Relaxed structures from a DFT study of CHCHCHCHCH adsorbed on Si-terminated PtSi(011) (axes b < a < c)

They can include metastable forms and reference structures, such as a clean host or a free molecule. Learned potentials proposed many of the starting structures, and made any amorphous part.

A slab (C5H5Pt48Si48), relaxed in rev-vdW-DF2 with the first 48 atoms held:
106
Lattice="13.2958 0 0 -5.9615 11.8844 0 0 0 25" pbc="T T F"
Si 6.135 1.099 6
Si 12.101 1.52 6
Si 1.321 4.07 6
Si 7.286 4.491 6
Si -3.494 7.041 6
Si 2.472 7.462 6
Si 4.988 10.012 6
Si -2.342 10.433 6
Pt 3.877 0.831 6.859
Pt 8.06 2.352 6.859
Pt -0.938 3.802 6.859
Pt 3.245 5.323 6.859
Pt 7.544 6.773 6.859
Pt -1.569 8.294 6.859
Pt 2.729 9.744 6.859
Pt 6.912 11.265 6.859
Pt 10.164 0.376 7.21
Pt 1.167 1.826 7.21
Pt 5.35 3.347 7.21
Pt 9.648 4.797 7.21
Pt 0.535 6.318 7.21
Pt 4.834 7.768 7.21
Pt -4.279 9.289 7.21
Pt 0.019 10.739 7.21
Si 7.906 0.108 8.069
Si 10.422 2.658 8.069
Si 3.091 3.079 8.069
Si 5.607 5.629 8.069
Si -1.723 6.051 8.069
Si 0.793 8.601 8.069
Si 6.758 9.022 8.069
Si -4.021 11.572 8.069
Si 4.608 0.151 9.099
Si 7.124 2.701 9.099
Si -0.206 3.122 9.099
Si 2.31 5.672 9.099
Si 8.275 6.093 9.099
Si -2.505 8.643 9.099
Si 3.461 9.065 9.099
Si 5.977 11.615 9.099
Pt 0.567 0.984 9.958
Pt 4.866 2.433 9.958
Pt 9.049 3.955 9.958
Pt 0.051 5.405 9.958
Pt 4.234 6.926 9.958
Pt 8.533 8.376 9.958
Pt -0.58 9.897 9.958
Pt 3.719 11.347 9.958
Pt -3.252 10.867 10.202
Pt 6.957 0.466 10.258
Pt 11.166 1.967 10.258
Pt 2.119 3.467 10.269
Pt 6.354 4.933 10.305
Pt -2.681 6.412 10.264
Pt 1.549 7.908 10.263
Pt 5.801 9.366 10.278
Si 2.863 1.308 10.997
Si 7.78 10.568 11.03
Si 8.928 1.649 11.123
Si -1.98 4.271 11.123
Si -0.674 7.561 11.121
Si 1.706 10.205 11.119
Si 4.128 4.61 11.163
Si 6.504 7.231 11.181
Si -0.485 1.227 12.268
Si 5.537 1.651 12.299
Si 7.986 4.227 12.327
Si 0.737 4.601 12.282
Si 3.289 7.136 12.322
Si 9.197 7.554 12.32
Si -1.531 10.068 12.258
Si 4.366 10.528 12.275
Pt -3.905 9.885 12.868
Pt 3.592 0.372 13.004
Pt 10.506 0.973 13.033
Pt 1.522 2.375 12.986
Pt 0.952 6.888 13.046
Pt 0.413 11.328 13.024
Pt 10.012 5.384 13.064
Pt 6.666 10.828 13.113
Pt 7.822 1.909 13.216
Pt -1.24 3.397 13.2
Pt 5.688 3.892 13.198
Pt -1.771 7.801 13.204
Pt 5.239 8.355 13.173
Pt 2.448 9.312 13.201
Pt 3.045 4.829 13.282
Pt 7.265 6.426 13.325
Si 1.34 0.107 13.969
Si 3.63 2.569 14.197
Si 9.767 3.134 14.159
Si -0.971 5.671 14.179
Si 4.958 6.106 14.189
Si 7.569 8.867 14.222
Si 0.167 9.058 14.164
Si 2.647 11.615 14.161
C 1.478 0.037 15.855
C 3.56 1.711 15.89
C 8.2 9.33 15.95
H 0.597 0.607 16.229
C 2.722 0.758 16.389
C -4.613 10.508 16.433
H 4.364 2.002 16.579
H 8.228 8.504 16.673
H 2.964 0.424 17.41
H -4.252 10.47 17.472

A slab (C5H5Pt48Si48), relaxed in rev-vdW-DF2 with the first 48 atoms held:
106
Lattice="13.2958 0 0 -5.9615 11.8844 0 0 0 25" pbc="T T F"
Si 6.135 1.099 6
Si 12.101 1.52 6
Si 1.321 4.07 6
Si 7.286 4.491 6
Si -3.494 7.041 6
Si 2.472 7.462 6
Si 4.988 10.012 6
Si -2.342 10.433 6
Pt 3.877 0.831 6.859
Pt 8.06 2.352 6.859
Pt -0.938 3.802 6.859
Pt 3.245 5.323 6.859
Pt 7.544 6.773 6.859
Pt -1.569 8.294 6.859
Pt 2.729 9.744 6.859
Pt 6.912 11.265 6.859
Pt 10.164 0.376 7.21
Pt 1.167 1.826 7.21
Pt 5.35 3.347 7.21
Pt 9.648 4.797 7.21
Pt 0.535 6.318 7.21
Pt 4.834 7.768 7.21
Pt -4.279 9.289 7.21
Pt 0.019 10.739 7.21
Si 7.906 0.108 8.069
Si 10.422 2.658 8.069
Si 3.091 3.079 8.069
Si 5.607 5.629 8.069
Si -1.723 6.051 8.069
Si 0.793 8.601 8.069
Si 6.758 9.022 8.069
Si -4.021 11.572 8.069
Si 4.608 0.151 9.099
Si 7.124 2.701 9.099
Si -0.206 3.122 9.099
Si 2.31 5.672 9.099
Si 8.275 6.093 9.099
Si -2.505 8.643 9.099
Si 3.461 9.065 9.099
Si 5.977 11.615 9.099
Pt 0.567 0.984 9.958
Pt 4.866 2.433 9.958
Pt 9.049 3.955 9.958
Pt 0.051 5.405 9.958
Pt 4.234 6.926 9.958
Pt 8.533 8.376 9.958
Pt -0.58 9.897 9.958
Pt 3.719 11.347 9.958
Pt -2.676 6.406 10.245
Pt -3.269 10.895 10.237
Pt 6.957 0.469 10.273
Pt 11.176 1.967 10.26
Pt 2.134 3.45 10.257
Pt 6.353 4.934 10.254
Pt 1.558 7.909 10.274
Pt 5.794 9.384 10.276
Si 2.843 1.31 11.114
Si 8.95 1.636 11.123
Si -1.959 4.266 11.116
Si 4.121 4.614 11.124
Si 6.5 7.238 11.117
Si -0.681 7.572 11.098
Si 1.715 10.211 11.132
Si 7.772 10.578 11.101
Si -0.414 1.224 12.301
Si 5.536 1.636 12.289
Si 8.049 4.181 12.288
Si 0.719 4.636 12.303
Si 3.246 7.187 12.311
Si 9.191 7.567 12.264
Si -1.569 10.142 12.27
Si 4.407 10.541 12.299
Pt -3.926 9.909 12.925
Pt 10.552 0.972 13.044
Pt 1.559 2.45 13.037
Pt 5.723 3.943 13.029
Pt 10.037 5.388 13
Pt 0.91 6.93 13.104
Pt 5.243 8.365 13.125
Pt 0.397 11.328 13.061
Pt 3.574 0.424 13.186
Pt 7.838 1.893 13.2
Pt -1.228 3.388 13.197
Pt 3.03 4.893 13.214
Pt 7.25 6.355 13.182
Pt -1.785 7.828 13.163
Pt 2.445 9.353 13.234
Pt 6.705 10.833 13.23
Si 4.982 6.117 14.141
Si 7.562 8.692 14.137
Si 2.683 11.627 14.142
Si 1.312 0.177 14.162
Si 3.813 2.719 14.158
Si 9.788 3.138 14.153
Si -1.004 5.682 14.154
Si 0.144 9.074 14.169
H -2.812 9.302 14.968
C 8.119 8.162 15.812
C -2.719 8.697 15.874
C -0.262 9.129 15.969
H 7.324 7.676 16.392
C -3.913 8.156 16.393
C -1.464 8.765 16.54
H 0.576 9.357 16.639
H -3.828 7.652 17.365
H -1.473 8.555 17.619

A slab (C5H5Pt48Si48), relaxed in rev-vdW-DF2 with the first 48 atoms held:
106
Lattice="13.2958 0 0 -5.9615 11.8844 0 0 0 25" pbc="T T F"
Si 6.135 1.099 6
Si 12.101 1.52 6
Si 1.321 4.07 6
Si 7.286 4.491 6
Si -3.494 7.041 6
Si 2.472 7.462 6
Si 4.988 10.012 6
Si -2.342 10.433 6
Pt 3.877 0.831 6.859
Pt 8.06 2.352 6.859
Pt -0.938 3.802 6.859
Pt 3.245 5.323 6.859
Pt 7.544 6.773 6.859
Pt -1.569 8.294 6.859
Pt 2.729 9.744 6.859
Pt 6.912 11.265 6.859
Pt 10.164 0.376 7.21
Pt 1.167 1.826 7.21
Pt 5.35 3.347 7.21
Pt 9.648 4.797 7.21
Pt 0.535 6.318 7.21
Pt 4.834 7.768 7.21
Pt -4.279 9.289 7.21
Pt 0.019 10.739 7.21
Si 7.906 0.108 8.069
Si 10.422 2.658 8.069
Si 3.091 3.079 8.069
Si 5.607 5.629 8.069
Si -1.723 6.051 8.069
Si 0.793 8.601 8.069
Si 6.758 9.022 8.069
Si -4.021 11.572 8.069
Si 4.608 0.151 9.099
Si 7.124 2.701 9.099
Si -0.206 3.122 9.099
Si 2.31 5.672 9.099
Si 8.275 6.093 9.099
Si -2.505 8.643 9.099
Si 3.461 9.065 9.099
Si 5.977 11.615 9.099
Pt 0.567 0.984 9.958
Pt 4.866 2.433 9.958
Pt 9.049 3.955 9.958
Pt 0.051 5.405 9.958
Pt 4.234 6.926 9.958
Pt 8.533 8.376 9.958
Pt -0.58 9.897 9.958
Pt 3.719 11.347 9.958
Pt 6.361 4.945 10.25
Pt 6.948 0.477 10.253
Pt 11.173 1.97 10.26
Pt 2.145 3.429 10.277
Pt -2.677 6.413 10.264
Pt 1.542 7.914 10.265
Pt 5.795 9.383 10.254
Pt -3.261 10.88 10.257
Si 8.942 1.639 11.117
Si -1.971 4.271 11.126
Si 4.118 4.625 11.108
Si 6.511 7.244 11.116
Si -0.691 7.586 11.121
Si 1.69 10.22 11.116
Si 7.783 10.561 11.069
Si 2.885 1.28 11.169
Si -0.444 1.25 12.289
Si 5.502 1.649 12.311
Si 8.053 4.195 12.281
Si 0.721 4.607 12.282
Si 3.222 7.175 12.284
Si 9.179 7.57 12.286
Si -1.608 10.154 12.295
Si 4.35 10.57 12.282
Pt 10.535 0.987 13.049
Pt 5.716 3.973 12.993
Pt 10.023 5.402 13.048
Pt 0.9 6.923 13.039
Pt 5.191 8.386 13.022
Pt -3.942 9.891 12.996
Pt 0.375 11.35 13.011
Pt 1.542 2.423 13.068
Pt 6.672 10.814 13.149
Pt 7.828 1.901 13.191
Pt -1.24 3.412 13.216
Pt 3.019 4.891 13.211
Pt 7.229 6.364 13.198
Pt -1.817 7.857 13.193
Pt 2.405 9.346 13.2
Pt 3.581 0.443 13.397
Si 1.257 0.172 14.071
Si 3.831 2.783 14.148
Si 4.952 6.128 14.148
Si 7.463 8.66 14.129
Si 9.766 3.139 14.164
Si -1.003 5.711 14.161
Si 0.132 9.075 14.155
Si 2.648 11.638 14.166
C 3.83 0.083 15.58
H -1.519 11.047 15.636
C 1.315 0.002 15.908
C 4.485 2.499 15.857
C 4.525 1.225 16.277
C -3.395 11.778 16.383
H 4.909 3.311 16.455
H -5.521 11.782 16.554
H 4.99 0.978 17.244
H -3.233 11.604 17.459

A slab (C5H5Pt48Si48), relaxed in rev-vdW-DF2 with the first 48 atoms held:
106
Lattice="13.2958 0 0 -5.9615 11.8844 0 0 0 25" pbc="T T F"
Si 6.135 1.099 6
Si 12.101 1.52 6
Si 1.321 4.07 6
Si 7.286 4.491 6
Si -3.494 7.041 6
Si 2.472 7.462 6
Si 4.988 10.012 6
Si -2.342 10.433 6
Pt 3.877 0.831 6.859
Pt 8.06 2.352 6.859
Pt -0.938 3.802 6.859
Pt 3.245 5.323 6.859
Pt 7.544 6.773 6.859
Pt -1.569 8.294 6.859
Pt 2.729 9.744 6.859
Pt 6.912 11.265 6.859
Pt 10.164 0.376 7.21
Pt 1.167 1.826 7.21
Pt 5.35 3.347 7.21
Pt 9.648 4.797 7.21
Pt 0.535 6.318 7.21
Pt 4.834 7.768 7.21
Pt -4.279 9.289 7.21
Pt 0.019 10.739 7.21
Si 7.906 0.108 8.069
Si 10.422 2.658 8.069
Si 3.091 3.079 8.069
Si 5.607 5.629 8.069
Si -1.723 6.051 8.069
Si 0.793 8.601 8.069
Si 6.758 9.022 8.069
Si -4.021 11.572 8.069
Si 4.608 0.151 9.099
Si 7.124 2.701 9.099
Si -0.206 3.122 9.099
Si 2.31 5.672 9.099
Si 8.275 6.093 9.099
Si -2.505 8.643 9.099
Si 3.461 9.065 9.099
Si 5.977 11.615 9.099
Pt 0.567 0.984 9.958
Pt 4.866 2.433 9.958
Pt 9.049 3.955 9.958
Pt 0.051 5.405 9.958
Pt 4.234 6.926 9.958
Pt 8.533 8.376 9.958
Pt -0.58 9.897 9.958
Pt 3.719 11.347 9.958
Pt -3.251 10.876 10.204
Pt 6.959 0.464 10.258
Pt 11.165 1.965 10.258
Pt 2.112 3.472 10.268
Pt 6.354 4.931 10.302
Pt -2.678 6.41 10.264
Pt 1.55 7.907 10.261
Pt 5.798 9.361 10.275
Si 2.854 1.32 10.985
Si 7.765 10.575 11.025
Si 8.927 1.649 11.122
Si -1.978 4.269 11.121
Si -0.671 7.559 11.123
Si 1.709 10.202 11.119
Si 4.131 4.608 11.161
Si 6.506 7.227 11.187
Si -0.49 1.225 12.26
Si 5.556 1.655 12.3
Si 7.992 4.222 12.332
Si 0.741 4.598 12.291
Si 3.296 7.131 12.323
Si 9.201 7.526 12.319
Si -1.525 10.051 12.256
Si 4.37 10.522 12.281
Pt -3.918 9.86 12.812
Pt 3.602 0.372 12.975
Pt 10.503 0.969 13.026
Pt 1.518 2.366 12.979
Pt 0.962 6.884 13.043
Pt 0.411 11.324 13.021
Pt 10.021 5.369 13.069
Pt 6.665 10.832 13.121
Pt 7.83 1.902 13.222
Pt -1.238 3.395 13.195
Pt 5.7 3.889 13.202
Pt -1.769 7.789 13.206
Pt 5.248 8.352 13.174
Pt 2.451 9.307 13.2
Pt 3.052 4.817 13.275
Pt 7.272 6.417 13.33
Si 1.333 0.102 13.96
Si 3.643 2.545 14.203
Si 9.776 3.125 14.169
Si -0.961 5.664 14.186
Si 4.963 6.099 14.177
Si 7.589 8.871 14.235
Si 0.172 9.046 14.166
Si 2.645 11.608 14.159
H -3.031 11.054 15.319
C -3.917 11.586 15.727
C 3.311 1.965 15.978
C 7.959 9.422 16.011
C 2.568 0.917 16.445
C -4.719 10.55 16.473
H 3.613 2.693 16.742
H 7.479 8.81 16.785
H 2.309 0.951 17.514
H -4.797 10.738 17.554
